Relaxed structures: amorphous SiO2/HfO2 with an oxide layer of 75% Ra and 25% Ce

Each slab has the added oxide between SiO2 below and HfO2 above. Learned potentials melted, quenched and relaxed it. DFT then relaxed only its middle, for up to 12 steps.

A slab (Ce2Hf24O106Ra6Si24), relaxed in r2SCAN:
162
Lattice="10.5 0 0 0 10.5 0 0 0 30" pbc="T T F"
O 4.412 6.795 5.283
O 7.144 5.593 5.384
O 6.762 8.245 5.422
O 9.366 8.758 5.431
O 7.743 0.365 5.617
O 1.712 7.989 5.613
O 1.966 5.513 5.819
Si 6.051 6.814 5.798
O 9.973 4.476 5.865
Si 2.872 6.86 6.003
Si 7.913 9.271 6.011
O 7.751 3.126 6.162
Si 8.308 4.665 6.188
O 5.55 1.588 6.293
Si 0.274 8.526 6.251
Si 7.18 1.645 6.492
Si 0.908 4.649 6.725
O 0.64 10.018 6.742
O 3.124 0.401 6.843
O 1.903 3.441 7.248
Si 4.538 0.977 7.41
O 5.881 6.712 7.41
O 10.245 7.582 7.451
O 8.402 5.485 7.585
O 3.268 7.054 7.581
Si 1.796 0.036 7.713
O 7.734 9.245 7.66
O 4.245 4.676 7.785
O 7.498 1.3 8.07
O 0.429 5.288 8.157
Si 4.544 6.226 8.168
Si 9.655 6.299 8.236
Si 3.195 3.532 8.26
O 5.365 10.351 8.261
O 4.045 2.17 8.368
O 1.057 1.199 8.608
Si 6.973 10.341 8.619
O 2.264 9.379 8.759
O 9.315 6.716 9.726
O 2.732 3.927 9.761
O 4.616 6.384 9.758
O 9.707 9.903 9.881
Si 0.244 0.681 9.954
O 7.156 9.936 10.154
Si 2.736 9.918 10.299
O 3.875 0.545 10.421
O 9.792 1.893 10.441
O 6.937 6.267 10.779
O 1.393 0.119 10.955
Si 8.531 9.671 10.997
O 7.166 2.285 11.051
Si 5.384 5.944 11.121
Si 8.435 6.695 11.06
O 0.563 3.981 11.219
O 3.231 8.647 11.176
Si 2.201 3.99 11.278
Ce 4.985 2.097 11.48
Si 8.61 1.894 11.563
O 5.154 4.436 11.586
O 8.525 8.204 11.672
O 8.63 0.344 12.143
O 2.418 5.452 12.056
O 9.056 5.587 12.061
O 2.901 2.85 12.156
O 4.963 7.024 12.296
Si 10.004 4.33 12.372
Si 4.332 8.52 12.358
O 5.366 9.718 12.561
O 9.134 2.986 12.729
O 1.079 7.57 13.199
Si 1.523 5.986 13.287
O 5.458 1.763 13.51
O 0.395 4.863 13.651
O 3.511 8.675 13.821
Si 2.173 7.96 14.405
Hf 5.356 10.47 14.521
O 2.452 6.301 14.624
Ra 4.024 3.999 14.666
O 6.382 8.82 15.238
Ra 8.083 2.96 15.531
O 8.283 5.614 15.69
Hf 6.806 6.903 15.695
O 1.689 8.61 15.743
O 6.686 0.678 15.839
O 4.028 0.62 15.88
O 5.144 6.076 15.937
O 5.719 3.199 16.476
O 2.259 3.588 16.701
Ra 1.299 0.55 16.877
O 9.252 9.86 16.907
Ra 10.159 7.303 17.029
Hf 5.244 1.547 17.291
Hf 7.378 9.743 17.256
O 7.324 7.658 17.453
Ra 3.819 7.683 17.599
O 7.181 1.415 18.104
O 5.346 9.862 18.316
Ce 2.273 3.889 18.628
O 4.114 2.286 18.801
O 0.135 5.298 18.751
O 1.841 9.28 18.77
O 1.093 2.159 19.005
Ra 7.609 5.274 19.087
O 5.17 5.867 19.377
O 7.639 9.693 19.445
O 2.421 6.005 19.676
O 9.018 3.019 19.928
Hf 7.702 1.558 19.986
O 9.468 7.383 20.265
Hf 5.561 9.449 20.313
O 6.397 3.099 20.517
Hf 0.536 6.013 20.524
O 4.031 8.116 20.52
Hf 2.354 9.445 20.593
O 3.974 0.25 20.674
Hf 0.132 2.18 20.728
Hf 4.614 2.27 20.778
Hf 4.055 5.99 20.845
O 9.249 0.547 20.887
O 3.671 3.979 20.981
Hf 8.658 9.002 21.004
O 0.939 4.079 21.2
O 6.838 7.988 21.247
O 1.358 0.584 21.294
O 6.396 0.605 21.277
O 1.419 7.725 21.31
O 5.168 2.361 22.886
O 10.421 2.36 22.862
O 5.167 5.861 22.885
O 10.42 5.859 22.862
O 5.166 9.36 22.886
O 10.42 9.359 22.862
O 2.449 2.353 23.071
O 7.694 2.362 23.07
O 2.448 5.855 23.069
O 7.694 5.86 23.07
O 2.449 9.356 23.072
O 7.692 9.361 23.072
Hf 1.335 4.104 23.347
Hf 1.334 7.606 23.347
Hf 1.335 0.605 23.35
Hf 6.579 0.611 23.367
Hf 6.579 4.11 23.368
Hf 6.579 7.609 23.367
Hf 9.172 2.36 24.45
Hf 9.172 5.858 24.449
Hf 9.171 9.359 24.45
Hf 3.915 2.354 24.469
Hf 3.914 5.854 24.467
Hf 3.915 9.354 24.469
O 5.21 0.608 24.842
O 10.462 0.609 24.818
O 5.21 4.108 24.843
O 10.465 4.106 24.818
O 5.21 7.606 24.842
O 10.464 7.61 24.817
O 2.766 0.604 24.89
O 8.024 0.612 24.885
O 2.767 4.105 24.885
O 8.025 4.111 24.886
O 2.767 7.604 24.885
O 8.025 7.609 24.884

A slab (Ce2Hf24O106Ra6Si24), relaxed in r2SCAN:
162
Lattice="10.5 0 0 0 10.5 0 0 0 30" pbc="T T F"
O 4.008 6.889 5.239
O 0.987 2.714 5.376
O 1.86 5.415 5.365
O 1.375 8.033 5.422
O 0.278 0.039 5.569
O 5.607 4.732 5.609
O 6.736 7.254 5.623
Si 2.464 6.873 5.835
O 9.162 8.438 5.776
Si 5.41 6.345 5.933
O 5.872 1.86 5.96
Si 0.933 4.253 5.998
O 9.908 4.815 6.104
Si 0.179 8.973 6.075
Si 1.073 1.298 6.228
O 6.916 9.828 6.222
O 2.594 0.757 6.449
Si 6.163 3.413 6.426
O 7.766 3.491 6.444
Si 7.649 8.38 6.414
Si 6.219 0.589 6.957
Si 8.824 4.387 7.244
O 1.383 4.031 7.527
O 5.21 6.527 7.531
O 2.664 7.051 7.455
O 4.829 0.07 7.652
O 0.377 8.959 7.674
O 0.527 1.597 7.758
Si 3.307 0.58 7.904
O 5.564 3.476 7.927
O 8.032 5.595 7.924
O 7.77 8.082 8.024
O 7.292 1.156 8.069
Si 3.836 6.4 8.382
O 3.392 2.081 8.527
Si 0.557 3.048 8.506
O 9.531 3.603 8.484
O 3.46 4.846 8.505
Si 4.21 3.451 8.79
O 2.446 10.055 8.866
Si 8.025 6.802 8.982
Si 1.137 9.11 9.075
Si 7.335 0.956 9.649
O 1.431 7.619 9.688
O 9.447 6.763 9.76
O 4.191 7.092 9.816
O 1.115 3.06 10.011
O 6.815 6.624 10.035
O 6.565 10.067 10.014
O 0.193 9.77 10.204
O 8.8 1.069 10.283
O 4.469 3.565 10.39
O 6.532 2.106 10.525
Si 0.313 6.874 10.619
Si 5.473 7.037 10.824
O 0.901 5.472 11.144
Si 0.803 3.829 11.444
O 8.353 8.822 11.396
Si 5.36 2.758 11.467
Si 6.876 9.51 11.526
Si 9.887 9.312 11.57
O 5.702 8.388 11.69
O 9.8 3.471 11.897
O 0.138 7.861 11.925
O 5.109 5.938 11.968
Ce 8.535 1.811 12.307
O 6.367 3.711 12.415
O 4.541 1.881 12.5
O 10.064 0.011 12.616
O 6.947 0.15 12.649
O 1.858 3.477 12.573
Ra 2.143 0.772 13
Si 6.11 5.221 13.077
Ra 2.674 6.005 13.528
O 7.409 6.01 13.489
O 8.343 2.166 14.391
O 5.184 4.988 14.408
O 2.925 8.516 14.528
Ra 5.513 2.43 14.906
O 0.845 1.663 15.347
Ra 7.066 6.326 15.93
Hf 9.498 2.189 15.974
O 3.872 0.098 16.427
Hf 2.994 8.574 16.392
O 8.069 3.727 16.51
O 2.25 6.439 16.458
O 3.107 3.346 16.682
O 8.874 0.635 16.836
O 1.461 9.742 16.924
Ce 2.132 1.315 17.028
O 4.902 7.707 17.2
O 0.313 3.534 17.36
Hf 2.033 4.803 17.457
Ra 6.314 10.309 17.55
Si 7.612 3.673 18.039
O 5.994 3.753 18.027
Ra 10.09 9.457 18.698
O 8.256 2.396 18.87
O 8.37 4.874 18.893
O 2.77 8.148 18.899
O 7.627 8.519 18.851
O 3.57 5.072 19.021
Hf 4.487 7.075 19.014
O 3.14 1.894 19.139
O 0.474 1.603 19.235
O 0.95 5.196 19.269
Hf 10.223 3.448 19.419
Hf 4.748 3.09 19.528
O 5.824 1.387 19.659
O 6.112 6.427 20.123
O 5.061 8.737 20.116
O 1.284 10.052 20.601
Hf 1.965 1.478 20.718
Hf 7.426 1.813 20.724
Hf 7.055 8.463 20.654
O 6.249 3.61 20.828
Hf 2.302 5.019 20.771
Hf 7.532 5.228 20.764
Hf 2.904 8.919 20.758
O 1.034 3.371 20.991
O 8.075 10.396 20.987
O 3.57 3.493 21.216
O 8.82 3.454 21.176
O 3.248 6.859 21.195
O 8.488 6.988 21.23
O 3.597 0.193 21.32
O 2.228 1.71 22.885
O 7.479 1.713 22.874
O 2.228 5.209 22.885
O 7.482 5.215 22.871
O 2.224 8.717 22.886
O 7.478 8.724 22.871
O 4.756 1.711 23.079
O 10.01 1.714 23.077
O 4.756 5.214 23.072
O 10.011 5.211 23.073
O 4.754 8.714 23.073
O 10.007 8.716 23.078
Hf 3.643 3.462 23.366
Hf 8.896 3.462 23.356
Hf 3.642 6.963 23.366
Hf 8.897 6.963 23.355
Hf 3.64 10.463 23.369
Hf 8.894 10.466 23.359
Hf 0.98 1.711 24.471
Hf 6.234 1.712 24.462
Hf 0.979 5.209 24.469
Hf 6.232 5.214 24.456
Hf 0.978 8.713 24.472
Hf 6.231 8.714 24.457
O 2.276 3.458 24.841
O 7.527 3.465 24.827
O 2.277 6.961 24.842
O 7.529 6.966 24.824
O 2.276 10.462 24.847
O 7.527 10.466 24.834
O 5.087 3.466 24.887
O 10.332 3.463 24.892
O 5.088 6.965 24.885
O 10.334 6.96 24.887
O 5.086 10.461 24.89
O 10.332 10.464 24.892

A slab (Ce2Hf24O106Ra6Si24), relaxed in r2SCAN:
162
Lattice="10.5 0 0 0 10.5 0 0 0 30" pbc="T T F"
O 7.545 0.778 5.243
O 10.329 0.141 5.359
O 1.851 8.677 5.471
O 4.796 1.503 5.587
O 2.276 0.732 5.737
O 2.401 5.958 5.689
O 6.737 3.185 5.755
Si 8.825 0.057 5.972
Si 6.364 1.635 6
O 4.416 7.71 5.972
O 8.548 8.969 5.967
Si 2.773 7.508 6.125
Si 1.202 10.078 6.065
O 2.776 3.269 6.247
O 6.147 5.694 6.167
Si 3.366 1.736 6.354
O 0.393 4.509 6.703
Si 2.027 4.667 6.657
Si 6.69 4.343 6.868
O 9.346 6.672 6.908
Si 5.548 6.995 6.929
Si 8.456 7.984 7.233
O 8.212 4.478 7.41
O 6.854 7.806 7.441
O 8.913 0.657 7.504
Si 9.656 5.201 7.519
O 6.475 1.238 7.583
O 2.497 7.604 7.724
O 0.888 9.844 7.655
O 3.584 1.217 7.87
O 5.593 3.934 8.01
O 2.55 5.073 8.145
O 4.798 6.534 8.289
O 9.142 8.653 8.537
Si 7.773 1.135 8.566
Si 3.217 6.475 8.635
Si 0.05 9.358 8.957
O 10.115 5.268 9.066
O 8.239 2.491 9.319
Si 3.879 1.021 9.463
Si 5.295 3.547 9.547
O 7.411 0.08 9.724
O 5.18 1.949 9.776
O 10.341 0.217 9.89
O 3.907 4.138 10.021
O 0.764 8.328 10.007
O 4.294 10.013 10.057
O 3.081 6.586 10.22
O 8.169 6.566 10.319
O 2.666 1.505 10.437
O 6.519 4.107 10.454
Si 9.406 5.571 10.476
Si 7.814 3.151 10.757
Si 3.446 5.239 11.113
Si 7.448 0.34 11.329
O 8.914 4.216 11.254
O 0.06 6.192 11.416
Si 10.258 0.599 11.493
Ce 6.382 6.884 11.547
Si 0.588 7.713 11.502
O 7.291 1.924 11.677
Si 4.644 9.782 11.658
O 6.254 9.89 11.886
O 8.846 10.365 11.934
O 2.248 4.784 12.004
O 4.759 5.564 11.977
O 1.247 0.091 12.097
Si 2.503 1.207 12.052
O 10.139 2.027 12.183
O 4.411 8.297 12.333
O 1.956 7.78 12.373
O 3.824 0.352 12.494
O 10.147 8.422 12.591
O 2.43 2.374 13.097
O 7.058 6.887 13.274
Si 3.215 7.7 13.381
Hf 2.593 4.244 13.926
O 3.331 6.314 14.123
Hf 0.83 9.23 14.076
Ra 9.392 5.999 14.161
Hf 10.102 2.371 14.328
O 0.704 4.011 14.417
O 8.296 3.135 14.5
O 2.897 8.879 14.473
O 0.311 0.489 14.73
O 3.935 3.752 15.231
O 0.128 8.089 15.378
O 9.937 2.462 16.431
Ce 4.703 8.378 16.414
Hf 7.944 3.407 16.49
O 9.138 5.026 16.582
O 6.585 9.036 16.707
O 6.147 4.232 17.044
O 1.998 4.579 17.001
Hf 4.017 4.617 16.997
O 7.034 1.692 17.343
O 4.316 6.601 17.349
Ra 1.511 0.578 17.369
Ra 9.198 7.816 17.616
Hf 0.268 3.979 17.678
O 4.371 9.928 17.756
Hf 6.345 0.101 18.241
O 4.178 3.597 18.684
O 8.217 3.681 18.724
O 0.782 2.531 18.926
O 0.503 9.341 18.863
Hf 6.132 3.249 18.963
O 10.313 5.337 19.064
O 7.86 9.776 19.17
O 7.253 6.95 19.633
O 5.793 1.423 19.653
Hf 8.321 5.29 20.085
O 1.832 7.031 20.34
Ra 9.158 1.669 20.644
O 6.487 4.409 20.585
Ra 4.467 6.886 20.613
Hf 0.792 8.701 20.695
Ra 3.204 1.822 20.759
O 9.561 7.007 20.833
Hf 7.846 8.502 20.814
Hf 0.791 5.47 20.886
O 2.39 4.435 21.326
O 6.094 9.175 21.319
O 2.342 9.724 21.294
O 9.546 4.328 21.365
O 9.522 9.621 21.361
O 0.765 2.905 22.975
O 4.266 2.905 22.972
O 7.769 2.907 22.971
O 0.758 8.156 22.968
O 4.267 8.155 22.968
O 7.777 8.157 22.968
O 0.765 0.183 23.162
O 4.267 0.18 23.163
O 7.769 0.183 23.159
O 0.764 5.431 23.164
O 4.265 5.43 23.165
O 7.766 5.433 23.16
Hf 6.019 9.568 23.449
Hf 2.513 4.316 23.457
Hf 6.016 4.316 23.454
Hf 9.514 4.314 23.455
Hf 2.514 9.569 23.451
Hf 9.517 9.564 23.453
Hf 0.765 1.649 24.557
Hf 4.267 1.652 24.554
Hf 7.769 1.65 24.553
Hf 0.763 6.903 24.552
Hf 4.266 6.902 24.551
Hf 7.768 6.902 24.55
O 2.516 2.945 24.93
O 6.018 2.944 24.925
O 9.512 2.942 24.929
O 2.512 8.195 24.919
O 6.019 8.195 24.919
O 9.517 8.194 24.93
O 2.516 0.503 24.978
O 6.018 0.503 24.977
O 9.516 0.499 24.98
O 2.514 5.756 24.98
O 6.016 5.755 24.978
O 9.513 5.751 24.98

A slab (Ce2Hf24O106Ra6Si24), relaxed in r2SCAN:
162
Lattice="10.5 0 0 0 10.5 0 0 0 30" pbc="T T F"
O 6.318 6.711 5.242
O 3.939 5.173 5.265
O 8.316 8.392 5.42
O 1.421 1.264 5.496
O 9.181 1.003 5.562
O 1.202 4.577 5.56
O 3.978 0.631 5.697
O 5.67 9.144 5.729
O 0.269 9.429 5.697
O 8.992 4.563 5.758
O 10.44 6.802 5.768
O 6.534 1.057 5.921
Si 5.37 5.598 5.934
Si 6.825 8.054 6.003
Si 0.126 0.5 6.079
O 6.305 4.277 6.09
Si 9.786 8.22 6.127
Si 2.709 4.539 6.153
Si 10.389 5.257 6.241
Si 5.329 0.082 6.371
Si 2.78 1.459 6.365
O 3.137 3.019 6.45
Si 7.97 1.132 6.644
Si 7.769 4.099 6.748
O 8.038 2.604 7.279
O 4.993 6.322 7.334
O 2.613 5.385 7.537
O 7.034 8.044 7.632
O 0.086 0.824 7.692
O 9.595 8.329 7.742
O 8.042 10.459 7.755
O 2.591 0.856 7.866
O 10.423 5.112 7.876
O 5.168 0.045 7.994
O 7.86 4.992 8.098
Si 8.206 8.943 8.321
Si 3.793 6.082 8.377
Si 1.27 0.757 8.793
Si 9.235 4.966 8.967
O 4.315 4.797 9.3
O 4.733 2.151 9.386
O 3.666 7.276 9.437
Si 5.055 0.563 9.527
O 1.088 9.77 9.532
O 1.222 1.865 9.908
O 9.315 6.31 9.899
O 8.311 9.142 9.909
O 9.21 3.772 10.021
Si 4.947 3.559 10.099
O 6.439 0.237 10.189
O 6.53 3.809 10.367
O 3.897 10.447 10.566
O 8.209 1.667 10.718
Si 7.996 0.054 10.841
Si 7.924 3.208 10.929
Si 4.348 7.388 10.909
O 5.73 8.201 10.95
Si 0.472 9.68 11.016
O 9.694 0.033 11.401
Si 9.448 6.929 11.362
O 0.133 8.09 11.408
O 4.237 3.465 11.594
O 4.659 6.026 11.73
O 3.206 8.175 11.77
Si 3.267 9.841 11.932
Ra 0.4 2.719 12.027
O 2.191 5.131 12.045
O 7.99 7.316 11.958
Si 6.82 8.44 12.146
O 1.66 10.162 12.082
O 7.43 9.904 12.27
O 8.194 3.601 12.441
Si 3.741 4.806 12.352
O 10.011 5.96 12.541
Ce 1.419 6.798 13.227
O 3.983 10.093 13.355
O 6.165 8.009 13.555
Ra 7.04 5.376 13.822
O 4.022 4.774 13.929
O 2.928 7.65 14.605
Hf 4.725 8.594 14.797
O 1.371 5.643 14.933
Ra 3.544 1.529 15.479
Hf 3.326 5.819 15.735
O 5.071 6.827 15.885
O 5.183 10.005 15.989
O 9.681 10.142 16.39
O 4.304 4.182 16.538
O 7.749 5.899 16.546
O 1.333 1.934 16.797
Ra 10.246 7.036 17.061
O 7.423 3.062 17.382
Ce 6.192 4.988 17.37
O 2.24 9.876 17.447
Ra 7.351 0.004 17.509
O 2.534 6.421 17.496
Hf 0.444 0.398 17.601
Ra 2.646 3.444 18.688
O 9.572 1.595 18.927
O 9.908 4.796 18.85
O 9.996 8.951 18.855
O 4.378 1.252 18.974
Hf 8.583 3.368 18.956
O 4.641 5.501 19.084
O 4.554 8.585 19.14
Hf 3.108 10.12 19.166
Hf 3.176 6.943 19.348
O 1.487 0.732 19.681
O 6.933 4.224 19.692
O 1.78 5.805 20.11
O 2.036 8.545 20.079
O 6.608 10.411 20.394
O 6.763 6.982 20.607
Hf 0.082 8.624 20.644
Hf 5.283 1.393 20.743
Hf 0.08 1.642 20.78
Hf 0.158 4.992 20.772
Hf 5.648 5.261 20.807
Hf 5.712 8.589 20.814
O 1.244 3.265 20.877
O 9.206 3.282 21.111
O 4.627 3.343 21.177
O 9.764 6.851 21.204
O 4.246 6.901 21.263
O 9.707 10.332 21.315
O 4.104 10.369 21.256
O 0.187 1.587 22.902
O 5.438 1.587 22.904
O 0.188 5.096 22.9
O 5.438 5.092 22.904
O 0.189 8.594 22.901
O 5.438 8.593 22.904
O 2.91 1.597 23.098
O 8.16 1.598 23.098
O 2.911 5.096 23.099
O 8.159 5.096 23.096
O 2.91 8.595 23.097
O 8.162 8.595 23.097
Hf 4.025 3.347 23.39
Hf 9.273 3.348 23.387
Hf 4.025 6.847 23.387
Hf 9.276 6.846 23.385
Hf 4.026 10.346 23.387
Hf 9.276 10.346 23.385
Hf 1.44 1.593 24.486
Hf 6.69 1.594 24.488
Hf 1.439 5.095 24.486
Hf 6.69 5.095 24.488
Hf 1.44 8.594 24.486
Hf 6.692 8.594 24.488
O 0.147 3.347 24.856
O 2.587 3.345 24.914
O 5.397 3.345 24.862
O 7.838 3.347 24.914
O 0.146 6.847 24.858
O 2.587 6.845 24.912
O 5.397 6.849 24.86
O 7.839 6.844 24.912
O 0.146 10.346 24.858
O 2.587 10.345 24.911
O 5.397 10.346 24.86
O 7.838 10.345 24.91

A slab (Ce2Hf24O106Ra6Si24), relaxed in r2SCAN:
162
Lattice="10.5 0 0 0 10.5 0 0 0 30" pbc="T T F"
O 1.486 5.811 5.14
O 1.448 0.438 5.434
O 2.027 2.975 5.396
O 0.643 8.482 5.497
O 9.312 0.175 5.815
O 3.98 1.221 5.811
O 10.128 4.132 5.893
Si 1.259 4.335 5.854
O 6.756 0.891 5.977
Si 1.515 7.2 6.049
Si 2.407 1.551 6.13
O 5.111 9.277 6.058
Si 0.287 9.986 6.056
O 3.102 7.544 6.263
Si 5.26 0.381 6.382
Si 8.188 0.898 6.789
Si 4.492 8.036 6.941
O 8.543 2.497 7.116
Si 9.067 4.085 7.148
O 7.865 5.227 7.07
O 5.612 6.841 7.137
O 1.867 4.511 7.357
O 0.76 6.857 7.455
O 0.387 9.993 7.679
O 2.063 1.444 7.76
Si 6.961 6.324 7.935
O 5.217 0.581 7.983
O 8.077 10.421 8.134
Si 0.943 5.465 8.277
O 10.018 4.666 8.399
O 7.754 7.709 8.368
O 4.125 8.691 8.398
Si 0.948 0.635 8.68
Si 7.794 9.166 9.095
Si 4.861 9.972 9.091
O 10.137 1.352 9.353
O 6.612 5.605 9.354
O 6.273 9.289 9.564
O 1.477 5.508 9.789
O 1.681 10.242 9.857
O 0.048 7.917 10.113
O 8.811 9.719 10.3
O 2.788 7.934 10.438
O 4.649 0.258 10.492
Si 9.018 0.853 10.539
Si 1.414 8.734 10.459
O 7.423 1.321 10.684
Si 6.306 5.93 10.932
O 4.754 6.329 11.005
Si 6.091 0.595 11.43
Si 1.202 5.281 11.386
O 7.142 7.249 11.379
O 0.943 3.695 11.663
Si 3.514 7.095 11.677
O 9.884 1.397 11.834
Si 10.201 7.768 11.777
O 6.648 4.678 11.89
O 10.46 6.184 11.976
O 2.506 5.893 12.126
O 0.971 8.824 12.074
O 6.717 9.785 12.155
O 5.26 1.478 12.467
Si 10.3 2.863 12.541
O 9.014 3.795 12.462
Ra 2.7 0.441 12.565
Si 7.35 8.34 12.578
O 8.989 8.346 12.634
O 3.853 8.239 12.754
Si 7.558 4.096 13.136
O 7.099 2.698 13.787
O 0.448 2.587 13.992
O 6.725 8.008 14.001
O 7.746 5.146 14.338
Hf 5.355 1.886 14.512
O 4.794 6.259 14.45
Hf 4.728 8.387 14.648
O 3.178 1.806 14.654
O 4.938 10.361 14.801
O 2.463 4.925 15.021
O 4.887 3.771 15.219
Si 4.045 5.146 15.306
Hf 1.94 3.076 15.469
O 3.034 8.288 15.806
Ce 6.962 6.378 15.975
O 8.876 7.269 16.186
O 6.206 1.883 16.305
Ra 8.721 2.969 16.312
O 5.585 7.945 16.462
O 4.232 5.523 16.912
O 0.747 2.484 16.973
Ra 2.964 0.194 17.124
O 3.159 3.038 17.159
O 6.861 4.578 17.393
Hf 3.168 7.18 17.414
Hf 5.162 3.214 17.535
Ra 6.721 10.111 17.654
O 1.281 6.973 17.758
Hf 9.759 7.06 17.917
O 8.316 1.496 18.442
O 4.908 1.403 18.484
O 9.54 5.233 18.611
O 7.769 7.25 18.705
Hf 1.524 2.951 18.856
O 3.706 8.399 18.862
O 2.526 1.41 19.426
O 9.937 8.479 19.393
O 5.367 3.904 19.455
O 2.485 4.66 19.499
Ce 7.438 5.159 19.679
O 0.024 2.344 19.955
O 6.322 9.066 20.166
Hf 8.412 1.694 20.341
O 5.612 6.373 20.39
Hf 8.183 8.41 20.446
Hf 4.538 1.439 20.542
O 6.456 1.424 20.6
Hf 4.129 4.924 20.684
Hf 4.621 8.26 20.687
Ra 0.643 6.026 20.83
Ra 0.931 10.379 20.843
O 8.227 3.577 21.039
O 3.732 10.126 21.201
O 8.714 10.272 21.185
O 3.617 3.087 21.347
O 3.253 6.741 21.291
O 8.471 6.653 21.27
O 4.738 1.444 22.921
O 9.985 1.453 22.909
O 4.742 4.946 22.918
O 9.986 4.95 22.912
O 4.742 8.438 22.924
O 9.989 8.447 22.913
O 2.211 1.439 23.105
O 7.457 1.454 23.112
O 2.211 4.938 23.106
O 7.459 4.955 23.117
O 2.215 8.437 23.111
O 7.46 8.45 23.116
Hf 3.327 3.19 23.398
Hf 8.573 3.203 23.397
Hf 3.329 6.686 23.401
Hf 8.575 6.702 23.401
Hf 3.328 10.19 23.403
Hf 8.572 10.202 23.395
Hf 0.738 1.441 24.492
Hf 5.989 1.448 24.506
Hf 0.739 4.939 24.496
Hf 5.988 4.948 24.508
Hf 0.74 8.439 24.497
Hf 5.99 8.446 24.51
O 1.887 3.187 24.919
O 4.695 3.198 24.875
O 7.138 3.2 24.928
O 9.945 3.198 24.869
O 1.884 6.686 24.92
O 4.692 6.69 24.883
O 7.137 6.702 24.934
O 9.943 6.697 24.874
O 1.882 10.188 24.92
O 4.691 10.195 24.882
O 7.134 10.2 24.925
O 9.942 10.202 24.867

A slab (Ce2Hf24O106Ra6Si24), relaxed in r2SCAN:
162
Lattice="10.5 0 0 0 10.5 0 0 0 30" pbc="T T F"
O 3.78 10.468 5.182
O 1.109 0.936 5.26
O 6.567 9.819 5.441
O 9.047 0.356 5.471
O 8.426 7.992 5.599
Si 2.573 0.771 5.941
Si 8.095 9.594 5.973
Si 10.237 1.318 6.095
O 10.096 2.97 6.106
O 6.473 6.124 6.097
Si 5.128 10.182 6.106
O 3.135 2.263 6.28
O 8.878 5.301 6.345
Si 7.968 6.648 6.455
O 5.051 3.951 6.625
O 5.435 1.147 6.788
O 4.681 8.892 6.991
Si 4.541 2.48 7.076
Si 9.962 4.317 7.068
Si 5.628 5.337 7.248
O 0.673 5.413 7.347
O 2.347 10.496 7.377
O 8.275 9.634 7.585
O 10.433 0.871 7.65
O 2.32 7.533 7.766
O 4.578 6.407 7.856
O 7.896 7.128 8.024
Si 3.906 7.888 8.005
Si 0.96 6.769 8.241
O 10.276 7.886 8.229
O 6.603 4.826 8.447
Si 1.273 0.52 8.481
O 9.624 3.639 8.515
Si 8.754 8.41 8.537
O 4.354 2.448 8.682
O 1.836 1.827 9.237
O 2.607 4.22 9.516
O 4.123 8.51 9.483
O 1.022 9.888 9.612
Si 3.119 2.684 9.683
O 1.198 6.47 9.81
Si 9.433 3.943 10.104
Si 6.676 4.986 10.09
O 8.654 8.838 10.064
O 8.332 5.154 10.238
Si 1.707 5.092 10.536
O 5.401 5.983 10.507
O 8.934 2.579 10.785
O 0.333 4.311 10.864
Si 4.617 8.897 10.98
O 6.233 8.922 11.084
O 3.671 2.389 11.157
O 6.447 3.91 11.328
Ce 0.467 8.576 11.301
Si 7.762 9.259 11.407
O 3.952 10.289 11.412
O 7.873 0.356 11.612
O 2.767 5.546 11.645
Si 4.288 6.114 11.748
Si 8.972 1.494 11.972
O 4.105 7.706 11.965
O 10.436 0.791 12.052
Si 3.825 1.192 12.266
O 0.229 6.844 12.318
O 8.617 8.482 12.5
Si 6.383 4.702 12.784
O 7.303 6.003 12.766
O 2.404 1.265 13.046
O 4.854 5.249 13.006
O 1.323 9.385 13.024
Si 1.02 0.472 13.289
O 5.053 1.36 13.267
O 8.56 2.119 13.401
Hf 9.098 6.572 13.48
O 6.75 3.757 14.05
O 9.306 4.618 14.11
Si 8.345 3.407 14.428
O 0.357 0.723 14.684
Ce 6.366 1.156 15.048
O 9.143 7.442 15.137
O 8.248 2.72 15.88
Ra 4.314 4.89 16.121
O 5.476 10.277 16.105
O 5.06 7.452 16.168
Ra 0.567 9.003 16.174
O 5.448 2.398 16.406
O 1.242 4.739 16.476
Ra 0.432 2.281 16.744
O 2.974 10.104 16.95
Ra 7.54 7.363 17.201
O 6.843 4.853 17.417
O 2.282 7.385 17.423
Hf 4.022 8.35 17.481
Hf 4.368 0.952 17.575
O 2.854 2.36 17.63
Hf 7.338 3.067 18.009
O 7.013 1.019 18.053
Hf 1.316 5.731 18.055
O 9.757 9.949 18.361
O 3.197 5.012 18.674
O 9.176 2.52 18.836
O 9.996 6.329 18.786
O 4.826 7.065 18.936
O 4.565 9.875 18.925
O 4.715 2.257 19.186
Hf 8.274 0.158 19.418
Hf 2.87 3.139 19.462
O 1.005 4.268 19.692
O 7.145 8.983 19.769
O 6.955 3.566 19.946
O 1.504 1.822 20.124
Hf 3.727 6.214 20.324
O 1.868 6.84 20.31
Ra 1.302 9.683 20.445
Hf 10.249 2.68 20.545
Ra 7.149 6.185 20.563
Hf 0.043 6.094 20.738
Hf 5.453 9.66 20.724
O 6.796 0.767 20.882
Hf 5.709 2.377 20.896
O 9.485 0.867 21.067
O 4.103 4.258 21.098
O 4.255 0.789 21.323
O 9.414 4.44 21.285
O 9.463 7.625 21.271
O 4.338 7.942 21.303
O 0.253 2.578 22.908
O 5.506 2.578 22.913
O 0.256 6.074 22.906
O 5.505 6.08 22.914
O 0.255 9.575 22.908
O 5.508 9.575 22.912
O 2.98 2.581 23.11
O 8.226 2.579 23.101
O 2.978 6.082 23.108
O 8.228 6.082 23.101
O 2.978 9.583 23.11
O 8.23 9.579 23.102
Hf 4.094 0.831 23.401
Hf 9.343 0.831 23.39
Hf 4.094 4.332 23.398
Hf 9.342 4.33 23.387
Hf 4.092 7.833 23.4
Hf 9.344 7.83 23.389
Hf 1.507 2.58 24.494
Hf 6.76 2.578 24.495
Hf 1.506 6.078 24.494
Hf 6.761 6.08 24.495
Hf 1.505 9.579 24.495
Hf 6.762 9.577 24.495
O 0.214 0.83 24.863
O 2.654 0.831 24.925
O 5.468 0.829 24.87
O 7.909 0.829 24.917
O 0.213 4.33 24.862
O 2.655 4.33 24.922
O 5.466 4.332 24.871
O 7.907 4.33 24.914
O 0.212 7.83 24.863
O 2.652 7.83 24.923
O 5.466 7.835 24.87
O 7.909 7.828 24.919
